Relaxed point defects in Hg3ZnS4 (I-42m)

Each is one defect in a periodic cell, named by the atoms that it adds and removes. Nearby atoms may have rearranged, and its site needn't be the most stable one. Unless it was free, the lattice is the bulk crystal's, which may come from another functional.

Zn in place of one S atom (Hg18S23Zn7, charge +2), loosely relaxed in r2SCAN:
48
Lattice="2.8959 -8.6876 -5.7729 2.8959 8.6876 -5.7729 8.6876 -2.8959 5.7729" pbc="T T T"
Zn 5.719 0.331 -8.882
Hg 5.871 -3.035 -8.703
S 7.337 -1.524 -7.192
S 4.306 1.442 -7.216
S 4.259 -4.285 -7.137
Hg 6.168 -5.474 -6.058
Zn 8.699 -2.842 -5.781
Zn 2.94 2.872 -5.84
Zn 2.951 -2.964 -5.709
Hg 5.797 -0.099 -5.655
Hg 5.817 5.875 -5.657
S 7.37 1.526 -4.454
S 4.291 4.191 -4.483
S 4.228 -1.579 -4.354
S 10.032 -1.491 -4.43
S 7.405 -4.16 -4.338
S 13.224 -4.075 -4.291
Hg 3.548 -5.879 -2.983
Hg 5.434 -8.108 -2.906
Hg 8.657 -5.845 -2.862
Hg 2.875 0.077 -2.924
Hg 5.865 2.876 -2.942
Hg 5.806 -2.814 -2.809
Hg 8.642 0.012 -2.843
Hg 11.152 -2.846 -2.694
S 10.226 -10.206 -1.437
S 1.402 -1.392 -1.425
S 4.47 1.341 -1.366
S 10.313 1.369 -1.399
S 7.153 4.496 -1.38
S 7.185 -7.167 -1.279
S 7.147 -1.313 -1.256
S 10.182 -4.566 -1.226
S 4.516 -4.355 -1.234
Zn 11.231 5.406 -0.454
Hg 8.453 2.647 -0.323
Hg 8.784 -8.695 0.077
Zn 5.884 -5.757 0.051
Hg 8.603 -2.959 0.089
Zn 5.738 -0.017 0.095
S 10.264 -1.36 1.258
S 10.483 -7.355 1.443
S 7.141 1.343 1.385
S 7.131 -4.447 1.516
S 4.206 -1.096 1.476
Hg 8.87 -5.904 2.738
Hg 5.649 -2.708 2.76
Hg 8.777 -0.038 2.807

Zn in place of one S atom (Hg18S23Zn7, charge +4), relaxed in r2SCAN:
48
Lattice="2.8959 -8.6876 -5.7729 2.8959 8.6876 -5.7729 8.6876 -2.8959 5.7729" pbc="T T T"
Hg 5.693 -3.247 -8.96
Hg 5.538 3.293 -8.381
Hg 9.036 -0.251 -8.299
Zn 5.506 -0.256 -8.148
S 4.257 -4.3 -7.18
S 7.173 -1.511 -7.22
S 4.305 1.444 -7.231
Hg 6.191 -5.459 -6.129
Zn 3.003 -2.857 -5.867
Zn 8.737 -2.875 -5.703
Hg 5.88 0.009 -5.089
S 9.977 -1.332 -4.532
S 4.374 4.13 -4.527
S 7.363 -4.14 -4.383
S 4.191 -1.547 -4.381
S 7.467 1.639 -4.356
S 13.236 -4.045 -4.244
Hg 8.724 -5.782 -2.993
Hg 11.082 -2.793 -2.935
Hg 2.813 0.105 -2.874
Hg 5.772 -2.834 -2.85
Hg 5.877 2.952 -2.82
Hg 8.739 0.052 -2.725
S 10.244 -10.223 -1.421
S 7.242 -7.079 -1.378
S 10.235 -4.477 -1.374
S 1.389 -1.386 -1.397
S 7.146 -1.315 -1.358
S 4.477 1.334 -1.392
S 10.376 1.433 -1.366
S 7.196 4.566 -1.351
S 4.486 -4.397 -1.345
Hg 8.497 2.701 -0.285
Zn 11.306 5.482 -0.342
Zn 5.824 -5.8 -0.084
Hg 8.649 -2.926 -0.057
Hg 8.823 -8.652 -0.025
Hg 2.922 -2.843 0.036
Zn 5.823 0.023 0.014
Zn 11.572 -0.02 0
S 10.244 -1.391 1.247
S 10.336 -7.107 1.265
S 7.134 -4.451 1.291
S 4.414 -1.287 1.327
S 7.179 1.338 1.351
Hg 8.743 -5.726 2.716
Hg 5.847 -2.864 2.74
Hg 8.748 -0.083 2.79

Zn in place of one S atom (Hg18S23Zn7, charge -2), loosely relaxed in r2SCAN:
48
Lattice="2.8959 -8.6876 -5.7729 2.8959 8.6876 -5.7729 8.6876 -2.8959 5.7729" pbc="T T T"
Hg 5.804 -2.798 -8.649
Hg 6.195 2.388 -8.239
S 4.332 -4.194 -7.156
S 7.429 -1.48 -7.191
S 4.133 1.459 -6.985
Zn 2.939 -2.996 -5.752
Zn 8.726 -2.855 -5.825
Hg 5.811 -0.13 -5.739
Hg 5.881 -6.126 -5.627
Hg 11.764 -0.055 -5.607
Zn 3.902 -7.306 -4.762
S 13.063 -4.262 -4.512
S 7.421 -4.2 -4.466
S 7.402 1.524 -4.481
S 4.204 4.31 -4.484
S 4.233 -1.598 -4.375
S 10.059 -1.542 -4.403
Hg 5.839 2.985 -3.05
Hg 8.658 -5.76 -2.896
Hg 5.826 -2.992 -2.917
Hg 11.576 -2.939 -2.88
Hg 8.62 -0.041 -2.852
Hg 2.904 0.059 -2.868
Hg 5.544 -7.984 -2.784
S 10.068 -10.224 -1.577
S 4.657 1.304 -1.567
S 1.247 -1.363 -1.506
S 10.218 1.341 -1.394
S 7.148 4.471 -1.42
S 10.269 -4.499 -1.3
S 7.143 -1.431 -1.299
S 7.339 -7.079 -1.152
S 4.475 -4.348 -1.197
Zn 11.323 5.714 -0.3
Hg 2.837 -2.74 -0.02
Zn 5.745 -0.037 -0.026
Zn 11.505 0.01 0.031
Hg 8.616 2.853 0
Zn 5.908 -5.716 0.077
Hg 8.714 -2.973 0.053
S 7.078 1.316 1.344
S 10.173 -1.32 1.396
S 4.15 -1.047 1.361
S 10.545 -7.363 1.487
S 7.161 -4.408 1.508
Hg 8.814 -6.01 2.741
Hg 5.518 -2.717 2.663
Hg 8.704 0.122 2.966

Zn in place of one S atom (Hg18S23Zn7, charge -4), loosely relaxed in r2SCAN:
48
Lattice="2.8959 -8.6876 -5.7729 2.8959 8.6876 -5.7729 8.6876 -2.8959 5.7729" pbc="T T T"
Hg 5.902 -2.692 -8.652
Hg 5.565 2.272 -8.538
S 4.255 -4.008 -7.235
S 7.491 -1.515 -7.089
S 3.97 1.318 -6.69
Hg 5.584 -6.158 -5.996
Zn 8.686 -2.926 -5.716
Hg 5.927 -0.093 -5.724
Hg 11.835 0.003 -5.514
Zn 4.057 -7.378 -4.506
S 7.319 -4.345 -4.529
S 13.186 -4.132 -4.518
S 4.288 -1.577 -4.377
S 10.09 -1.552 -4.397
S 7.429 1.572 -4.416
S 4.219 4.338 -4.438
Hg 5.83 3.001 -2.987
Hg 5.761 -8.086 -2.902
Hg 8.54 -5.821 -2.901
Hg 5.737 -3.161 -2.931
Hg 11.622 -2.929 -2.865
Hg 2.908 0.014 -2.921
Hg 8.695 -0.027 -2.854
S 4.66 1.271 -1.557
S 10.141 -10.179 -1.478
S 4.393 -4.606 -1.363
S 10.195 -4.448 -1.38
S 7.143 -1.459 -1.43
S 1.337 -1.374 -1.425
S 7.158 4.47 -1.351
S 10.239 1.356 -1.336
S 7.384 -7.097 -1.064
Hg 3.021 -2.897 -0.098
Zn 5.832 -0.091 -0.082
Zn 5.87 -5.73 0.02
Zn 11.587 -5.716 -0.018
Hg 8.703 -2.912 -0.011
Hg 8.705 2.928 0.073
Zn 11.458 0.048 0.164
S 4.39 -1.27 1.262
S 7.068 1.355 1.3
S 10.435 -7.059 1.448
S 7.125 -4.379 1.427
S 10.085 -1.301 1.485
Hg 8.714 -5.85 2.793
Hg 5.631 -2.789 2.79
Hg 8.633 0.222 2.97
Zn 8.608 -2.874 5.476

Zn in place of one S atom (Hg18S23Zn7, charge -1, atomic moments summing to 0.6 μB), loosely relaxed in r2SCAN:
48
Lattice="2.8959 -8.6876 -5.7729 2.8959 8.6876 -5.7729 8.6876 -2.8959 5.7729" pbc="T T T"
Hg 5.837 -2.783 -8.716
Hg 6.27 2.426 -8.245
S 4.278 -4.127 -7.236
S 7.386 -1.54 -7.125
S 4.189 1.486 -7.028
Hg 5.771 -5.955 -5.88
Zn 8.698 -2.916 -5.774
Zn 2.902 -2.996 -5.744
Hg 5.774 -0.12 -5.712
Hg 11.679 -0.034 -5.602
Zn 4.012 -7.301 -4.792
S 7.346 -4.277 -4.462
S 13.108 -4.195 -4.511
S 7.397 1.51 -4.469
S 4.231 4.285 -4.468
S 4.218 -1.62 -4.37
S 10.025 -1.568 -4.381
Hg 5.86 2.951 -3.027
Hg 8.675 -5.78 -2.892
Hg 5.827 -2.982 -2.9
Hg 11.573 -2.92 -2.858
Hg 2.911 0.058 -2.906
Hg 8.617 -0.04 -2.828
Hg 5.452 -8.135 -2.689
S 10.103 -10.187 -1.528
S 1.308 -1.389 -1.501
S 4.602 1.323 -1.522
S 10.234 1.345 -1.389
S 7.142 4.468 -1.403
S 10.247 -4.49 -1.3
S 7.113 -1.41 -1.287
S 7.29 -7.094 -1.188
S 4.492 -4.334 -1.17
Hg 8.691 -2.963 0.047
Zn 5.741 -0.01 0.008
Zn 11.54 0.009 0.009
Hg 8.663 2.889 -0.034
Zn 5.909 -5.72 0.094
Hg 2.869 -2.74 0.05
S 7.111 1.359 1.32
S 10.195 -1.323 1.368
S 4.173 -1.034 1.428
S 10.54 -7.41 1.476
S 7.172 -4.412 1.527
Hg 8.837 -6.023 2.74
Hg 5.554 -2.728 2.715
Hg 8.701 0.097 2.905
Zn 8.462 -3.016 5.402

One Zn vacancy (Hg36S48Zn11, charge -2), relaxed in r2SCAN:
95
Lattice="-8.6876 -8.6876 -5.7729 8.6876 -8.6876 -5.7729 5.7917 -5.7917 11.5457" pbc="T T T"
S 1.247 -16.122 -10.29
Hg 0.092 -14.562 -8.737
S 1.54 -13.142 -7.133
Zn 2.897 -14.491 -5.784
Hg -0.004 -11.593 -5.788
Zn -2.93 -8.691 -5.773
Zn 2.917 -8.695 -5.772
Hg 5.855 -11.516 -5.645
S 7.425 -9.952 -4.509
S 4.252 -18.938 -4.414
S 1.541 -15.838 -4.427
S -1.559 -13.131 -4.409
S 4.239 -13.134 -4.431
S -4.275 -10.038 -4.424
S 1.543 -10.038 -4.42
S -1.567 -7.342 -4.413
S 4.258 -7.344 -4.422
Hg 8.581 -11.506 -2.95
Hg 5.876 -8.777 -2.964
Hg -5.882 -8.595 -2.966
Hg 2.891 -17.396 -2.892
Hg -0.009 -14.496 -2.885
Hg 5.79 -14.475 -2.886
Hg -2.951 -11.562 -2.903
Hg 2.907 -11.584 -2.881
Hg -0.006 -8.686 -2.881
Hg -2.887 -5.756 -2.853
Hg 2.931 -5.812 -2.906
S 1.345 -12.934 -1.351
S -1.354 -10.248 -1.356
S 4.449 -10.221 -1.352
S 10.239 -10.246 -1.387
S -4.449 -7.157 -1.361
S 1.341 -7.124 -1.353
S 7.126 -7.129 -1.384
S 4.439 -16.033 -1.349
S 7.141 -12.931 -1.344
S -1.352 -4.42 -1.348
S 4.436 -4.447 -1.333
Hg 8.683 -8.69 -0.078
Hg 2.817 -2.833 -0.132
Zn 5.789 -17.406 -0.003
Hg 2.888 -14.491 0.022
Hg 8.687 -14.491 0.006
Zn -0.015 -11.601 0.013
Zn 5.783 -11.582 0.003
Zn 11.564 -11.567 -0.006
Hg -2.902 -8.693 0.005
Hg 2.886 -8.682 -0.006
Zn -0.012 -5.765 0.006
Zn 5.799 -5.808 -0.005
S 7.139 -10.229 1.347
S 4.438 -18.746 1.351
S 1.337 -16.026 1.367
S 7.136 -16.045 1.356
S -1.337 -12.929 1.388
S 4.434 -12.927 1.364
S 10.233 -12.938 1.353
S 1.344 -10.237 1.355
S -1.345 -7.145 1.358
S 4.434 -7.134 1.363
S 1.334 -4.418 1.354
Hg 2.898 -17.424 2.865
Hg 8.725 -17.365 2.916
Hg 5.788 -14.495 2.891
Hg 2.849 -11.614 2.919
Hg 8.689 -11.58 2.885
Hg -0.035 -8.724 2.921
Hg 5.791 -8.683 2.893
Hg 2.864 -5.745 2.869
Hg -0.093 -14.587 2.969
Hg 11.656 -14.372 2.96
Hg -2.986 -11.675 2.966
S 4.224 -15.835 4.42
S 10.055 -15.827 4.425
S 1.513 -13.14 4.426
S 7.335 -13.134 4.425
S -1.554 -10.068 4.428
S 4.236 -10.042 4.418
S 10.035 -10.042 4.436
S 1.551 -7.343 4.408
S 7.329 -7.335 4.442
S 4.242 -4.249 4.438
S 13.216 -13.226 4.514
Hg 11.652 -11.659 5.659
Hg 5.786 -11.587 5.797
Zn 2.903 -8.675 5.783
Zn 8.688 -8.693 5.782
Hg -0.067 -11.656 5.92
Hg 5.775 -5.791 5.861
S 1.545 -10.039 7.115
S 7.335 -10.037 7.136
S 4.227 -7.355 7.168
Hg 5.89 -8.611 8.731
S 7.036 -7.052 10.292
